Relaxed structures: Pm-3m CuAu3(100) on P4mm BaTiO3(100)

1 cell of CuAu3(100) on 1 of BaTiO3(100), with [001] along [010]; the film is strained by +1.0% and −0.6% in the plane and −0.1% along its normal. The learned potential PET-MAD placed the film on the substrate, for up to three pairs of terminations. DFT then relaxed up to 6 Å on each side of the interface, with the rest of the substrate held and the rest of the film rigid, and the same atoms of each slab alone.

The interface (9 Au, 5 Ba, 3 Cu, 15 O and 5 Ti atoms), relaxed in r2SCAN+rVV10:
37
Lattice="3.9762 0 0 0 4.0379 0 0 0 43.2" pbc="T T F"
Ba 0.01 0.02 6.708
O 1.981 1.968 6.662
O 3.968 1.98 8.573
Ti 2.004 2.074 8.555
O 1.986 3.969 8.565
Ba 0.004 0.014 10.613
O 1.986 1.972 10.603
O 0 1.974 12.573
Ti 1.988 2.087 12.573
O 1.988 3.953 12.573
Ba 0 0.013 14.561
O 1.988 1.974 14.561
O 0 1.974 16.549
Ti 1.988 2.087 16.549
O 1.988 3.953 16.549
Ba 0 0.013 18.537
O 1.988 1.974 18.537
O 0.027 1.969 20.535
Ti 1.95 2.086 20.5
O 1.999 3.943 20.523
Ba 3.968 0.006 22.534
O 2.001 1.954 22.524
Ti 1.95 2.086 24.431
O 2.003 3.924 24.377
O 0.036 1.971 24.585
Au 2.004 0.135 26.659
Cu 3.969 2.077 26.651
Au 1.996 2.1 28.58
Au 0.011 0.063 28.68
Au 1.997 0.057 30.64
Cu 0.01 2.079 30.622
Au 0.008 0.051 32.645
Au 1.997 2.069 32.646
Au 1.995 0.049 34.629
Cu 0.007 2.072 34.67
Au 0.008 0.049 36.609
Au 1.996 2.067 36.597

The strained slab of Pm-3m CuAu3(100) alone (9 Au and 3 Cu atoms), relaxed in r2SCAN+rVV10:
12
Lattice="3.9762 0 0 0 4.0379 0 0 0 23.04" pbc="T T F"
Au 2 0.022 6.544
Cu 0.012 2.042 6.748
Au 0.012 0.022 8.566
Au 2 2.041 8.573
Au 2.001 0.023 10.566
Cu 0.012 2.043 10.558
Au 0.013 0.024 12.56
Au 2.002 2.042 12.561
Au 2 0.022 14.544
Cu 0.013 2.045 14.585
Au 0.013 0.021 16.524
Au 2.002 2.039 16.512

The interface (9 Au, 5 Ba, 3 Cu, 15 O and 5 Ti atoms), relaxed in r2SCAN+rVV10:
37
Lattice="3.9762 0 0 0 4.0379 0 0 0 44.8" pbc="T T F"
O 1.981 1.968 7.249
Ba 0.01 0.02 7.294
Ti 2.004 2.074 9.142
O 3.968 1.98 9.159
O 1.986 3.969 9.152
Ba 0.004 0.014 11.199
O 1.986 1.972 11.189
O 0 1.974 13.159
Ti 1.988 2.087 13.159
O 1.988 3.953 13.159
Ba 0 0.013 15.148
O 1.988 1.974 15.148
O 0 1.974 17.136
Ti 1.988 2.087 17.136
O 1.988 3.953 17.136
Ba 0 0.013 19.124
O 1.988 1.974 19.124
O 0.039 1.971 21.11
Ti 1.935 2.096 21.096
O 2.002 3.942 21.107
Ba 3.961 0.012 23.139
O 2.014 1.963 23.1
O 0.066 1.959 25.048
Ti 1.919 2.106 25.006
O 2.014 3.917 25.027
Au 1.918 0.123 27.572
Au 3.897 2.127 27.561
Cu 3.914 0.106 29.526
Au 1.92 2.135 29.527
Au 1.926 0.11 31.514
Au 3.914 2.128 31.512
Cu 3.913 0.11 33.523
Au 1.929 2.127 33.506
Au 1.928 0.107 35.516
Au 3.917 2.126 35.523
Cu 3.918 0.108 37.347
Au 1.929 2.124 37.568

The strained slab of Pm-3m CuAu3(100) alone (9 Au and 3 Cu atoms), relaxed in r2SCAN+rVV10:
12
Lattice="3.9762 0 0 0 4.0379 0 0 0 23.04" pbc="T T F"
Au 1.943 0.102 6.528
Au 3.931 2.122 6.516
Cu 3.929 0.106 8.457
Au 1.941 2.122 8.495
Au 1.942 0.104 10.479
Au 3.931 2.124 10.477
Cu 3.928 0.107 12.48
Au 1.944 2.124 12.462
Au 1.944 0.104 14.472
Au 3.933 2.124 14.479
Cu 3.934 0.105 16.304
Au 1.944 2.121 16.524

The interface (9 Au, 5 Ba, 3 Cu, 15 O and 5 Ti atoms), relaxed in r2SCAN+rVV10:
37
Lattice="3.9762 0 0 0 4.0379 0 0 0 44.8" pbc="T T F"
O 0.096 1.929 7.117
O 2.035 3.887 7.139
Ti 1.912 2.096 7.249
Ba 3.957 0.009 9.05
O 2.011 1.966 9.129
O 0.048 1.962 11.117
Ti 1.919 2.101 11.134
O 2.007 3.935 11.119
Ba 0 0.013 13.103
O 1.988 1.974 13.103
O 0 1.974 15.091
Ti 1.988 2.087 15.091
O 1.988 3.953 15.091
Ba 0 0.013 17.079
O 1.988 1.974 17.079
O 0 1.974 19.067
Ti 1.988 2.087 19.067
O 1.988 3.953 19.067
Ba 3.972 0.012 21.038
O 1.992 1.974 21.049
O 0.015 1.982 23.057
Ti 1.961 2.078 23.073
O 1.992 3.965 23.061
Ba 3.966 0.01 24.958
O 1.997 1.972 24.995
Au 1.98 2.019 27.536
Cu 3.975 4.018 28.017
Au 3.973 2 29.676
Au 1.986 4.021 29.696
Au 1.986 2 31.682
Cu 3.974 4.02 31.683
Au 3.975 1.999 33.685
Au 1.987 4.017 33.686
Au 1.985 1.997 35.669
Cu 3.975 4.02 35.71
Au 3.975 1.996 37.649
Au 1.987 4.014 37.637
